Relaxed crystal structures

VF2 (P-3m1), relaxed in r2SCAN+U:
{"group": "P-3m1", "cell": {"a": 3.247, "c": 4.213}, "sites": [["V", "1a", 0, 0, 0], ["F", "2d", "1/3", "2/3", 0.2243]]}

VF4 (I41md), relaxed in r2SCAN+U:
{"group": "I4_1md", "cell": {"a": 6.382, "c": 6.094}, "sites": [["V", "4a", 0, 0, 0], ["F", "8b", 0, 0.1993, 0.2506], ["F", "8b", 0, 0.2185, 0.8355]]}

VF2 (I41/amd), relaxed in r2SCAN+U:
{"group": "I4_1/amd", "origin": 1, "cell": {"a": 4.14, "c": 9.392}, "sites": [["V", "4a", 0, 0, 0], ["F", "8e", 0, 0, 0.2236]]}

VF2 (Pbcn), relaxed in r2SCAN+U:
{"group": "Pbcn", "cell": {"a": 4.688, "b": 5.873, "c": 5.351}, "sites": [["V", "4c", 0, 0.1416, 0.25], ["F", "8d", 0.2634, 0.382, 0.4189]]}

V3F10 (C2/m), relaxed in r2SCAN+U:
{"group": "C2/m", "cell": {"a": 7.542, "b": 7.35, "c": 7.546, "beta": 121.24}, "sites": [["V", "4e", 0.25, 0.25, 0], ["V", "2c", 0, 0, 0.5], ["F", "8j", 0.9124, 0.1853, 0.2924], ["F", "4i", 0.2357, 0, 0.0731], ["F", "4g", 0, 0.3035, 0], ["F", "4i", 0.2454, 0, 0.5308]]}
